Relaxed point defects in Ag2MgGeSe4 (I-4)

Each is one defect in a periodic cell, named by the atoms that it adds and removes. Nearby atoms may have rearranged, and its site needn't be the most stable one. Unless it was free, the lattice is the bulk crystal's, which may come from another functional.

Sb in place of one Se atom (Ag12Ge6Mg6SbSe23, charge +2, atomic moments summing to 0.6 μB), loosely relaxed in r2SCAN+rVV10:
48
Lattice="2.9984 -8.9953 -5.6554 2.9984 8.9953 -5.6554 8.9953 -2.9984 5.6554" pbc="T T T"
Ag 5.866 -3.021 -8.433
Ag 5.895 3.064 -8.433
Se 7.775 -1.609 -7.205
Se 4.422 1.253 -7.14
Se 4.278 -4.571 -7.044
Mg 5.546 -0.862 -6.35
Ag 3.053 -8.961 -5.649
Mg 5.792 -6.003 -5.591
Ag 3.078 -2.689 -5.555
Mg 6.055 5.966 -5.621
Ag 9.048 -3.102 -5.522
Se 10.694 -1.585 -4.286
Se 4.417 4.466 -4.306
Se 7.324 -4.48 -4.214
Se 13.355 -4.369 -4.21
Se 4.559 -7.606 -4.045
Se 4.739 -1.412 -4.034
Sb 7.902 2.093 -3.602
Ge 5.505 2.893 -2.965
Ge 6.005 -9.034 -2.855
Ge 6.042 -3.011 -2.858
Ge 11.956 -3 -2.878
Ag 8.901 -6.063 -2.764
Ag 2.796 0.037 -2.773
Ag 9.212 -0.175 -2.644
Se 7.477 4.101 -1.792
Se 10.633 -10.334 -1.455
Se 4.628 -4.363 -1.487
Se 10.545 -4.356 -1.534
Se 7.4 -1.631 -1.469
Se 10.647 1.712 -1.462
Se 7.36 -7.713 -1.402
Se 1.43 -1.668 -1.382
Se 4.369 1.615 -1.374
Ag 6.223 -5.817 -0.072
Ag 11.945 -0.106 -0.144
Ag 6.015 0.078 -0.064
Mg 9.105 -8.933 -0.007
Mg 9.041 -2.953 -0.026
Mg 8.994 3.008 0.043
Se 10.423 -7.293 1.44
Se 4.398 -1.354 1.411
Se 10.326 -1.332 1.457
Se 7.595 1.443 1.467
Se 7.721 -4.464 1.557
Ge 9.075 -5.943 2.829
Ge 8.961 0.053 2.818
Ag 5.962 -2.871 2.888

Al in place of one Ge atom (Ag12AlGe5Mg6Se24, charge +1), relaxed in r2SCAN+rVV10:
48
Lattice="2.9984 -8.9953 -5.6554 2.9984 8.9953 -5.6554 8.9953 -2.9984 5.6554" pbc="T T T"
Ge 8.939 -0.039 -8.422
Ag 5.584 -2.667 -8.038
Se 4.31 1.383 -7.233
Se 4.476 -4.763 -7.081
Se 7.578 -1.37 -6.993
Ag 3.115 -2.941 -5.799
Ag 8.973 -3.132 -5.674
Mg 5.845 0.017 -5.748
Mg 5.99 -6.092 -5.502
Se 6.841 2.135 -4.532
Se 5.034 3.839 -4.514
Se 13.387 -4.363 -4.255
Se 10.667 -1.64 -4.347
Se 4.633 -1.556 -4.177
Se 4.571 -7.609 -4.052
Se 7.365 -4.421 -4.149
Ge 11.97 -3.009 -2.938
Ge 6.053 -2.938 -2.871
Ag 8.977 -6.058 -2.774
Ag 2.972 -5.89 -2.772
Ag 2.984 -0.008 -2.782
Ag 9.416 -0.313 -2.536
Al 5.957 2.97 -2.417
Se 10.618 -10.348 -1.467
Se 4.688 -4.296 -1.502
Se 10.589 -4.335 -1.53
Se 7.39 -1.522 -1.484
Se 10.543 1.763 -1.538
Se 7.377 -7.694 -1.426
Se 1.415 -1.681 -1.434
Se 7.504 4.368 -1.445
Se 4.531 1.547 -1.299
Mg 9.005 -2.944 -0.07
Ag 11.783 -0.006 -0.148
Mg 9.072 -8.958 -0.002
Ag 6.083 -5.982 -0.019
Mg 3.065 -3.015 -0.044
Ag 0.096 0.052 -0.038
Mg 8.975 3.005 0.065
Ag 5.948 -0.085 0.185
Se 10.422 -7.322 1.41
Se 7.694 -4.561 1.423
Se 10.373 -1.431 1.483
Se 7.659 1.378 1.503
Se 4.274 -1.495 1.585
Ge 9.048 -5.963 2.771
Ag 6.09 -3.008 2.815
Ge 9.018 -0.025 2.83

Al in place of one Ge atom (Ag24AlGe11Mg12Se48, charge -1), relaxed in r2SCAN+rVV10:
96
Lattice="-8.9953 -8.9953 -5.6554 8.9953 -8.9953 -5.6554 5.9969 -5.9969 11.3107" pbc="T T T"
Se 1.651 -16.589 -9.833
Ag -0.002 -14.994 -8.462
Se 1.598 -19.362 -7.136
Se -4.409 -13.339 -7.142
Se 1.595 -13.338 -7.106
Mg -5.986 -11.99 -5.655
Mg 0.043 -17.98 -5.641
Ag -2.987 -14.959 -5.644
Ag 2.973 -15.013 -5.631
Mg -0.035 -11.989 -5.644
Mg 5.989 -11.992 -5.645
Ag -3.004 -8.998 -5.648
Ag 2.998 -8.991 -5.64
Ag 8.993 -8.995 -5.647
Se 4.65 -19.591 -4.18
Se 1.346 -16.421 -4.185
Se -1.321 -13.581 -4.208
Se 4.642 -13.588 -4.192
Se -4.637 -10.41 -4.167
Se 1.358 -10.401 -4.181
Se 7.346 -10.401 -4.18
Se -1.344 -7.592 -4.188
Se 4.657 -7.59 -4.181
Ag 2.983 -17.993 -2.849
Al 0.004 -15 -2.831
Ge 5.98 -14.995 -2.828
Ag -2.951 -12.035 -2.847
Ag 2.978 -12.025 -2.785
Ag 8.991 -12.006 -2.826
Ge -5.99 -9.005 -2.82
Ge 0 -9.008 -2.826
Ge 6.007 -8.99 -2.812
Ag -2.994 -6 -2.821
Ag 3 -6.004 -2.824
Se 4.592 -22.338 -1.46
Se -1.429 -16.331 -1.475
Se 4.593 -16.348 -1.465
Se 1.409 -13.662 -1.455
Se 7.39 -13.651 -1.464
Se -1.401 -10.345 -1.456
Se 4.594 -10.345 -1.476
Se 1.4 -7.652 -1.466
Se -4.592 -7.644 -1.47
Se -1.405 -4.346 -1.456
Se 7.397 -7.65 -1.447
Mg 2.996 -20.981 0.004
Ag 5.992 -17.992 -0.002
Mg 8.996 -14.989 0.004
Mg 2.997 -14.949 -0.016
Ag 0.012 -12.016 -0.012
Ag 5.999 -11.985 0.004
Mg -3.001 -8.998 0.001
Mg 3 -9.001 0.003
Ag -0.001 -6 0.006
Se 1.657 -16.586 1.441
Se 4.348 -19.394 1.48
Se 7.645 -16.588 1.463
Se -1.65 -13.41 1.461
Se 4.365 -13.392 1.489
Se 10.343 -13.396 1.48
Se 1.642 -10.585 1.476
Se 7.647 -10.588 1.463
Se -1.652 -7.403 1.476
Se 4.351 -7.401 1.456
Se 1.655 -4.594 1.467
Ge 2.989 -17.974 2.82
Ge 8.98 -17.996 2.838
Ag 0.005 -15.004 2.814
Ag 6.012 -14.988 2.831
Ag 11.985 -14.993 2.844
Ge -2.996 -12.011 2.816
Ge 2.995 -11.991 2.826
Ge 8.994 -11.978 2.831
Ag -0.001 -8.998 2.836
Ge 3.014 -5.999 2.823
Ag 6.004 -8.987 2.851
Se 4.4 -16.62 4.167
Se 10.387 -16.645 4.194
Se 1.591 -13.347 4.187
Se 7.6 -13.338 4.194
Se -1.601 -10.656 4.186
Se 4.395 -10.647 4.188
Se 10.391 -10.644 4.205
Se 1.599 -7.341 4.189
Se 4.401 -4.649 4.192
Ag 8.96 -8.962 5.637
Mg 6.005 -6.04 5.642
Mg -0.002 -11.996 5.66
Mg 5.999 -11.986 5.659
Ag 2.992 -8.998 5.662
Ag 3.002 -3.008 5.66
Se 1.344 -10.401 7.135
Se 7.351 -10.403 7.138
Se 4.628 -7.591 7.147
Ge 5.993 -9 8.483
Se 7.395 -7.648 9.845

Al in place of one Ge atom (Ag24AlGe11Mg12Se48, atomic moments summing to 0.7 μB), relaxed in r2SCAN+rVV10:
96
Lattice="-8.9953 -8.9953 -5.6554 8.9953 -8.9953 -5.6554 5.9969 -5.9969 11.3107" pbc="T T T"
Se 1.639 -16.588 -9.831
Ag -0.014 -15.001 -8.459
Se -4.427 -13.339 -7.16
Se 1.595 -19.369 -7.142
Se 1.589 -13.346 -7.111
Ag 2.996 -15.014 -5.661
Ag -3.009 -14.933 -5.663
Mg -6 -11.987 -5.661
Mg -0.044 -11.993 -5.656
Ag -3.011 -8.995 -5.656
Mg 0.048 -17.985 -5.641
Mg 5.991 -11.986 -5.646
Ag 3.005 -8.993 -5.636
Ag 8.993 -8.997 -5.648
Se 4.636 -19.588 -4.171
Se 1.351 -16.397 -4.199
Se -1.341 -13.579 -4.207
Se 4.629 -13.585 -4.194
Se -4.642 -10.406 -4.175
Se 1.352 -10.403 -4.19
Se 7.354 -10.399 -4.177
Se -1.357 -7.593 -4.192
Se 4.657 -7.586 -4.178
Ag 2.953 -17.982 -2.863
Ag -2.973 -12.031 -2.86
Al -0.002 -14.99 -2.835
Ge 5.97 -14.997 -2.832
Ag 2.97 -12.016 -2.806
Ag 8.985 -12.013 -2.829
Ge -5.998 -9.002 -2.825
Ge -0.008 -9.007 -2.834
Ge 6.01 -8.991 -2.815
Ag -2.996 -5.995 -2.831
Ag 2.986 -6.013 -2.835
Se 4.593 -22.353 -1.472
Se 4.576 -16.352 -1.476
Se -1.416 -16.34 -1.474
Se 7.378 -13.65 -1.467
Se 1.403 -13.639 -1.463
Se -1.403 -10.362 -1.468
Se 4.589 -10.351 -1.487
Se 1.391 -7.653 -1.467
Se -4.583 -7.649 -1.482
Se -1.407 -4.349 -1.462
Se 7.387 -7.648 -1.436
Mg 3.007 -20.991 -0.003
Ag 5.978 -17.99 -0.013
Mg 8.985 -14.997 -0.005
Mg 2.995 -14.937 -0.018
Ag 0.033 -11.993 0.003
Ag 5.998 -11.978 -0.002
Mg -3.006 -9.009 -0.002
Mg 3.006 -8.995 -0.001
Ag -0.012 -6.003 0.003
Se 1.646 -16.578 1.427
Se -1.651 -13.395 1.445
Se 4.347 -19.397 1.477
Se 7.634 -16.597 1.455
Se 4.369 -13.387 1.486
Se 10.339 -13.402 1.464
Se 1.643 -10.568 1.486
Se 7.645 -10.586 1.468
Se -1.661 -7.405 1.474
Se 4.363 -7.391 1.461
Se 1.645 -4.598 1.461
Ge 2.983 -17.974 2.806
Ge 8.976 -17.998 2.832
Ag -0.002 -14.994 2.802
Ag 6.009 -14.996 2.824
Ag 11.977 -14.997 2.838
Ge -3.001 -12.01 2.817
Ge 2.996 -11.989 2.827
Ge 8.987 -11.999 2.827
Ag -0.014 -8.994 2.839
Ag 6.008 -8.976 2.847
Ge 3.003 -5.996 2.824
Se 4.387 -16.618 4.157
Se 10.381 -16.645 4.191
Se 7.597 -13.356 4.196
Se 1.586 -13.345 4.18
Se -1.608 -10.651 4.183
Se 4.4 -10.636 4.184
Se 10.396 -10.649 4.188
Se 1.595 -7.349 4.182
Se 4.406 -4.65 4.187
Ag 8.977 -8.986 5.622
Mg 6.003 -6.044 5.641
Mg -0.012 -11.997 5.657
Mg 5.998 -11.991 5.657
Ag 2.986 -8.999 5.657
Ag 3.006 -3.009 5.657
Se 1.341 -10.402 7.129
Se 7.351 -10.398 7.132
Se 4.62 -7.591 7.139
Ge 5.987 -8.993 8.48
Se 7.393 -7.638 9.834

Ti in place of one Ge atom (Ag12Ge5Mg6Se24Ti), loosely relaxed in r2SCAN+rVV10:
48
Lattice="2.9984 -8.9953 -5.6554 2.9984 8.9953 -5.6554 8.9953 -2.9984 5.6554" pbc="T T T"
Ag 5.986 -3.013 -8.471
Ag 5.98 2.995 -8.442
Se 4.401 -4.651 -7.11
Se 7.616 -1.384 -7.144
Se 4.394 1.343 -7.081
Ag 2.997 -2.988 -5.651
Ag 9.004 -3.021 -5.652
Mg 6.04 -0.031 -5.673
Mg 5.979 -6.042 -5.649
Ag 8.982 2.98 -5.638
Se 4.625 -7.596 -4.153
Se 7.345 -4.425 -4.193
Se 13.371 -4.391 -4.159
Se 4.667 -1.61 -4.197
Se 10.676 -1.622 -4.206
Se 7.376 1.52 -4.171
Se 4.633 4.439 -4.21
Ti 5.993 2.986 -2.854
Ge 6.004 -9 -2.829
Ag 9.009 -6.014 -2.837
Ge 6.001 -3.018 -2.83
Ge 12.006 -3.002 -2.809
Ag 9.053 -0.061 -2.83
Ag 2.976 -0.049 -2.846
Se 10.6 -10.322 -1.469
Se 7.402 -7.641 -1.471
Se 4.589 -4.349 -1.458
Se 10.583 -4.35 -1.471
Se 1.373 -1.632 -1.476
Se 7.388 -1.644 -1.472
Se 4.543 1.623 -1.495
Se 10.564 1.67 -1.485
Se 7.435 4.365 -1.499
Ag 11.987 -11.973 0.007
Mg 9 -8.982 -0.003
Mg 2.975 -2.975 -0.023
Mg 8.992 -2.988 -0.006
Ag 5.977 0.015 -0.005
Ag 11.963 0.031 -0.005
Mg 9.007 3.052 0.004
Se 7.66 1.408 1.437
Se 10.352 -7.399 1.478
Se 7.641 -4.594 1.453
Se 4.35 -1.404 1.463
Se 10.35 -1.398 1.469
Ge 8.988 -5.997 2.816
Ag 6.026 -2.967 2.827
Ge 9.001 0.013 2.818

Ti in place of one Ge atom (Ag12Ge5Mg6Se24Ti, charge -1, atomic moments summing to 0.8 μB), loosely relaxed in r2SCAN+rVV10:
48
Lattice="2.9984 -8.9953 -5.6554 2.9984 8.9953 -5.6554 8.9953 -2.9984 5.6554" pbc="T T T"
Ag 5.99 0.019 -11.298
Ag 5.987 -3.031 -8.48
Ge 9.002 -0.012 -8.481
Ag 5.98 3.006 -8.418
Se 4.41 -4.651 -7.092
Se 7.613 -1.399 -7.146
Se 4.392 1.351 -7.086
Mg 6.037 -0.029 -5.691
Mg 5.992 -6.056 -5.645
Ag 9.019 -3.02 -5.643
Ag 8.98 2.975 -5.645
Se 7.356 -4.434 -4.218
Se 13.373 -4.406 -4.157
Se 4.654 -1.584 -4.215
Se 10.674 -1.605 -4.2
Se 7.382 1.498 -4.205
Se 4.623 4.444 -4.234
Se 4.619 -7.59 -4.141
Ag 8.995 -6.017 -2.87
Ti 6 2.983 -2.867
Ge 6.001 -3.013 -2.831
Ge 12.002 -3.007 -2.811
Ag 9.038 -0.055 -2.835
Ag 3.004 -0.041 -2.837
Ge 11.979 3.006 -2.833
Se 10.602 -10.322 -1.465
Se 7.415 -7.641 -1.474
Se 10.556 -4.361 -1.484
Se 1.38 -1.617 -1.484
Se 7.41 -1.629 -1.458
Se 4.548 1.622 -1.474
Se 10.547 1.673 -1.486
Se 7.446 4.369 -1.482
Se 4.571 -4.351 -1.435
Mg 9.005 -8.981 0.001
Ag 11.988 -5.978 0.002
Mg 2.957 -2.977 -0.024
Mg 8.998 -2.981 -0.005
Ag 5.973 0.008 0.005
Ag 11.95 0.037 -0.015
Mg 8.995 3.056 0.007
Se 7.661 1.407 1.441
Se 10.353 -7.398 1.483
Se 7.638 -4.583 1.45
Se 4.347 -1.418 1.466
Se 10.37 -1.415 1.479
Ag 6.026 -2.97 2.844
Ge 9.016 0.013 2.819

B in place of one Ge atom (Ag12BGe5Mg6Se24, charge -1), loosely relaxed in r2SCAN+rVV10:
48
Lattice="2.9984 -8.9953 -5.6554 2.9984 8.9953 -5.6554 8.9953 -2.9984 5.6554" pbc="T T T"
Ag 6.112 -3.117 -8.522
Ag 6.032 2.965 -8.472
Se 4.378 -4.656 -7.137
Se 7.562 -1.296 -7.128
Se 4.371 1.362 -7.114
Mg 6.086 -5.999 -5.756
Ag 9.051 -3.058 -5.817
Mg 11.964 -0.019 -5.663
Mg 6.018 0.098 -5.584
Mg 6.012 5.928 -5.57
Ag 8.903 2.954 -5.499
Ag 3.093 3.061 -5.511
Se 4.684 -7.574 -4.255
Se 13.328 -4.459 -4.189
Se 7.373 -4.381 -4.222
Se 4.663 -1.602 -4.201
Se 10.594 -1.619 -4.199
Se 7.165 1.735 -4.01
Se 4.864 4.255 -4.037
Ge 11.995 -3.006 -2.851
Ag 8.941 0.107 -2.856
Ge 5.995 -8.975 -2.84
Ag 8.977 -6.021 -2.836
Ge 6.009 -3.012 -2.835
Ag 3.112 0.064 -2.758
B 5.999 2.993 -2.841
Ge 12.031 2.989 -2.797
Ag 8.85 5.892 -2.787
Se 4.734 1.849 -1.651
Se 7.242 4.146 -1.622
Se 10.542 -10.385 -1.502
Se 4.62 -4.364 -1.454
Se 10.58 -4.349 -1.481
Se 7.39 -1.639 -1.465
Se 7.353 -7.608 -1.429
Se 1.47 -1.661 -1.446
Se 10.642 1.627 -1.427
Ag 5.913 0.114 -0.133
Mg 8.923 3.006 -0.089
Ag 11.988 -5.996 0.001
Mg 8.986 -2.999 0.001
Ag 11.973 5.972 0.001
Se 4.375 -1.353 1.449
Se 7.625 1.379 1.438
Se 10.349 -7.427 1.472
Se 7.667 -4.608 1.505
Se 10.351 -1.416 1.482
Ge 8.969 -0.019 2.814

B in place of one Ge atom (Ag12BGe5Mg6Se24, charge +1, atomic moments summing to 1.5 μB), loosely relaxed in r2SCAN+rVV10:
48
Lattice="2.9984 -8.9953 -5.6554 2.9984 8.9953 -5.6554 8.9953 -2.9984 5.6554" pbc="T T T"
Ag 6.077 -3.095 -8.569
Se 7.569 -1.341 -7.164
Se 4.401 -4.633 -7.148
Se 4.384 1.371 -7.112
Ag 9.061 -3.05 -5.805
Mg 6.081 -5.992 -5.736
Ag 3.029 -2.984 -5.662
Mg 11.972 -0.016 -5.654
Mg 6.01 0.051 -5.603
Ag 3.079 3.072 -5.577
Mg 6.032 5.912 -5.584
Ag 8.929 2.933 -5.522
Se 4.676 -7.573 -4.254
Se 7.398 -4.373 -4.22
Se 13.314 -4.435 -4.182
Se 10.593 -1.616 -4.184
Se 4.651 -1.593 -4.148
Se 7.157 1.767 -4.037
Se 4.841 4.225 -4.042
Ag 8.928 0.108 -2.91
Ge 5.99 -8.967 -2.848
Ag 3.009 -6.009 -2.843
Ag 8.98 -6.024 -2.817
Ge 6.026 -3.02 -2.824
Ge 11.976 -3.002 -2.816
B 5.991 2.987 -2.84
Ag 8.862 5.913 -2.772
Ag 3.084 0.043 -2.725
Se 4.758 1.831 -1.639
Se 7.214 4.15 -1.63
Se 10.555 -10.389 -1.494
Se 4.646 -4.398 -1.455
Se 10.574 -4.358 -1.456
Se 7.416 -1.607 -1.491
Se 10.606 1.621 -1.461
Se 7.356 -7.621 -1.432
Se 1.452 -1.674 -1.43
Ag 5.919 0.078 -0.124
Mg 8.919 3.003 -0.066
Mg 9.001 -2.978 0.033
Ag 11.976 5.973 -0.001
Se 7.609 1.368 1.441
Se 10.357 -7.394 1.453
Se 7.63 -4.597 1.522
Se 4.377 -1.373 1.466
Se 10.397 -1.395 1.519
Ge 9.027 -6.007 2.85
Ge 8.973 -0.006 2.828

B in place of one Ge atom (Ag12BGe5Mg6Se24, atomic moments summing to 0.7 μB), loosely relaxed in r2SCAN+rVV10:
48
Lattice="2.9984 -8.9953 -5.6554 2.9984 8.9953 -5.6554 8.9953 -2.9984 5.6554" pbc="T T T"
Ag 6.084 -3.089 -8.565
Se 4.396 -4.627 -7.136
Se 7.556 -1.306 -7.15
Se 4.377 1.384 -7.125
Ag 9.059 -3.039 -5.836
Mg 6.089 -5.98 -5.739
Ag 3.022 -2.971 -5.653
Mg 11.963 -0.001 -5.649
Mg 6.005 0.094 -5.596
Ag 3.079 3.073 -5.55
Mg 6.025 5.913 -5.57
Ag 8.928 2.941 -5.514
Se 4.683 -7.564 -4.258
Se 7.39 -4.354 -4.218
Se 13.313 -4.434 -4.183
Se 4.658 -1.579 -4.16
Se 10.586 -1.609 -4.197
Se 7.158 1.758 -4.025
Se 4.843 4.242 -4.031
Ag 8.926 0.114 -2.881
Ge 5.991 -8.962 -2.844
Ag 3.02 -5.998 -2.841
Ag 8.986 -5.996 -2.823
Ge 6.02 -3.003 -2.821
Ge 11.978 -2.987 -2.833
B 5.99 2.992 -2.839
Ge 12.018 2.999 -2.792
Ag 8.857 5.922 -2.765
Ag 3.094 0.046 -2.714
Se 4.746 1.848 -1.642
Se 7.227 4.149 -1.625
Se 10.55 -10.369 -1.488
Se 4.636 -4.376 -1.456
Se 10.578 -4.337 -1.459
Se 7.399 -1.614 -1.464
Se 7.36 -7.602 -1.442
Se 1.458 -1.674 -1.423
Se 10.618 1.63 -1.439
Ag 5.915 0.108 -0.122
Mg 8.921 3.01 -0.074
Mg 8.99 -2.975 0.031
Ag 11.972 5.981 0
Se 7.618 1.382 1.449
Se 10.347 -7.385 1.46
Se 7.645 -4.588 1.525
Se 4.375 -1.359 1.461
Se 10.376 -1.404 1.522
Ge 8.977 -0.001 2.831

In in place of one Ge atom (Ag24Ge11InMg12Se48, charge -1), relaxed in r2SCAN+rVV10:
96
Lattice="-8.9953 -8.9953 -5.6554 8.9953 -8.9953 -5.6554 5.9969 -5.9969 11.3107" pbc="T T T"
Se 1.629 -16.587 -9.831
Ag -0.005 -14.998 -8.45
Se 1.582 -19.411 -7.197
Se -4.446 -13.323 -7.193
Se 1.578 -13.323 -7.116
Ag 3.017 -15.001 -5.744
Mg -0.065 -11.963 -5.676
Ag 2.994 -20.977 -5.647
Mg 5.966 -12.004 -5.646
Ag -3.032 -9.014 -5.648
Ag 2.961 -9.008 -5.612
Ag 8.996 -9.002 -5.646
Se 1.458 -16.5 -4.312
Se -1.473 -13.506 -4.323
Se 4.655 -19.613 -4.165
Se 4.634 -13.621 -4.205
Se -4.671 -10.418 -4.211
Se 1.333 -10.429 -4.173
Se 7.337 -10.411 -4.207
Se -1.357 -7.629 -4.185
Se 4.666 -7.611 -4.194
Ag 2.977 -18.033 -2.852
Ag 8.958 -12.055 -2.891
In -0.012 -15.001 -2.828
Ge 5.97 -15.012 -2.822
Ag -3.008 -11.996 -2.847
Ag 3.025 -12.019 -2.815
Ge -6.011 -9.02 -2.849
Ge -0.018 -9.034 -2.81
Ge 6.016 -9.002 -2.818
Ag 2.981 -6.077 -2.827
Ag -2.971 -5.989 -2.847
Se 4.562 -16.35 -1.465
Se 7.382 -13.653 -1.47
Se 4.6 -10.347 -1.476
Se -4.567 -7.685 -1.528
Se 4.587 -22.344 -1.437
Se -1.419 -10.375 -1.445
Se 1.386 -7.689 -1.441
Se 7.414 -7.672 -1.448
Se -1.42 -4.369 -1.421
Se -1.526 -16.457 -1.342
Se 1.485 -13.53 -1.345
Ag 5.937 -6.003 -0.082
Mg 3.001 -20.976 0.017
Ag 5.961 -17.989 -0.009
Mg 9.005 -14.975 -0.007
Mg 3.029 -14.926 0.022
Ag 5.996 -11.986 0.007
Mg -3.023 -9.023 -0.003
Mg 3.003 -9.025 0.026
Mg 9.048 -9.047 -0.016
Ag -0.014 -6.035 0.019
Mg 2.989 -3.017 -0.015
Ag -0.018 -11.975 0.089
Se 1.661 -16.587 1.419
Se 7.663 -16.606 1.429
Se 1.662 -4.632 1.446
Se 4.359 -19.401 1.489
Se -1.673 -13.434 1.476
Se 4.386 -13.381 1.536
Se 10.342 -13.387 1.48
Se 1.647 -10.561 1.547
Se 7.64 -10.587 1.483
Se -1.677 -7.425 1.477
Se 4.361 -7.41 1.465
Ge 2.992 -17.969 2.807
Ge 8.985 -18 2.827
Ag 0.002 -15.032 2.791
Ag 6.079 -14.999 2.82
Ge -2.995 -12.027 2.843
Ge 8.994 -11.98 2.844
Ge 3.019 -6.005 2.83
Ag 11.945 -14.968 2.887
Ge 2.986 -12.006 2.866
Ag -0.044 -8.985 2.88
Ag 5.956 -9.025 2.868
Se 4.391 -16.587 4.13
Se 10.363 -16.648 4.209
Se 1.563 -13.375 4.187
Se 7.606 -13.331 4.218
Se -1.61 -10.673 4.22
Se 4.379 -10.668 4.239
Se 10.388 -10.642 4.219
Se 1.602 -7.339 4.196
Se 4.4 -4.649 4.201
Mg -0.002 -12.015 5.67
Mg 5.985 -12.011 5.681
Ag 2.992 -8.991 5.665
Ag 8.961 -9.036 5.72
Mg 5.941 -6.063 5.692
Se 1.346 -10.408 7.128
Se 7.303 -10.443 7.189
Se 4.579 -7.603 7.215
Ge 5.967 -9.012 8.52
Se 7.388 -7.651 9.847

In in place of one Ge atom (Ag24Ge11InMg12Se48, charge +1, atomic moments summing to 1.5 μB), relaxed in r2SCAN+rVV10:
96
Lattice="-8.9953 -8.9953 -5.6554 8.9953 -8.9953 -5.6554 5.9969 -5.9969 11.3107" pbc="T T T"
Se 1.619 -16.586 -9.822
Ag -0.023 -14.998 -8.453
Se 1.589 -19.408 -7.172
Se -4.453 -13.329 -7.176
Se 1.573 -13.343 -7.107
Ag 3.031 -15.002 -5.725
Mg -0.059 -11.951 -5.691
Ag -3.031 -9 -5.651
Mg 5.977 -11.99 -5.64
Ag 2.991 -9.003 -5.625
Ag 8.985 -8.999 -5.641
Se 1.467 -16.499 -4.305
Se -1.47 -13.491 -4.306
Se 4.645 -19.617 -4.169
Se 4.618 -13.601 -4.193
Se -4.656 -10.404 -4.183
Se 1.344 -10.415 -4.18
Se 7.343 -10.398 -4.178
Se -1.368 -7.617 -4.184
Se 4.647 -7.592 -4.177
Ag 2.977 -18.033 -2.858
In 0 -14.996 -2.818
Ge 5.962 -15.012 -2.828
Ag -3.004 -11.991 -2.843
Ag 3.013 -11.992 -2.823
Ag 8.955 -12.036 -2.847
Ge -6.017 -9.011 -2.836
Ge -0.013 -9.018 -2.821
Ge 6.01 -8.985 -2.81
Ag -2.993 -5.993 -2.84
Ag 2.973 -6.036 -2.826
Se 4.587 -22.36 -1.461
Se 4.553 -16.359 -1.481
Se 7.359 -13.653 -1.465
Se -1.406 -10.38 -1.458
Se 4.596 -10.344 -1.479
Se -4.572 -7.67 -1.51
Se 1.383 -7.662 -1.456
Se 7.392 -7.644 -1.432
Se -1.422 -4.37 -1.435
Se 1.503 -13.516 -1.344
Ag 5.924 -5.966 -0.051
Mg 3.004 -20.992 0.003
Ag 5.956 -17.986 -0.014
Mg 8.975 -14.992 -0.003
Mg 3.043 -14.939 0.035
Ag 5.998 -11.971 -0.002
Mg -3.016 -9.024 0.003
Mg 3.001 -9.007 0.009
Mg 9.031 -9.039 -0.023
Ag -0.019 -6.02 0.017
Mg 2.98 -2.999 0.009
Ag 0.007 -11.952 0.074
Se 1.638 -16.581 1.424
Se 4.347 -19.398 1.48
Se 7.628 -16.607 1.453
Se -1.653 -13.411 1.46
Se 4.397 -13.366 1.527
Se 10.332 -13.395 1.467
Se 1.645 -10.552 1.533
Se 7.629 -10.578 1.485
Se -1.671 -7.416 1.474
Se 4.36 -7.395 1.468
Se 1.638 -4.617 1.468
Ge 2.981 -17.975 2.8
Ge 8.972 -18.004 2.833
Ag -0.009 -15.008 2.803
Ag 6.039 -14.992 2.829
Ge -2.994 -12.021 2.838
Ge 8.984 -11.991 2.83
Ag 5.953 -9.001 2.846
Ge 3.001 -5.997 2.838
Ag 11.942 -14.979 2.865
Ge 2.987 -11.998 2.863
Ag -0.036 -8.982 2.863
Se 4.367 -16.585 4.131
Se 10.363 -16.646 4.201
Se 1.566 -13.363 4.187
Se 7.604 -13.348 4.21
Se -1.617 -10.652 4.204
Se 4.378 -10.64 4.219
Se 10.391 -10.64 4.195
Se 1.591 -7.348 4.194
Se 4.408 -4.647 4.191
Se 7.473 -7.471 4.308
Mg -0.02 -12.004 5.668
Mg 5.982 -12.005 5.667
Ag 2.971 -8.992 5.674
Ag 8.977 -9.049 5.694
Mg 5.946 -6.049 5.703
Ag 3 -3.01 5.659
Se 1.335 -10.408 7.134
Se 7.32 -10.424 7.175
Se 4.577 -7.607 7.199
Ge 5.969 -8.999 8.524
Se 7.388 -7.634 9.848
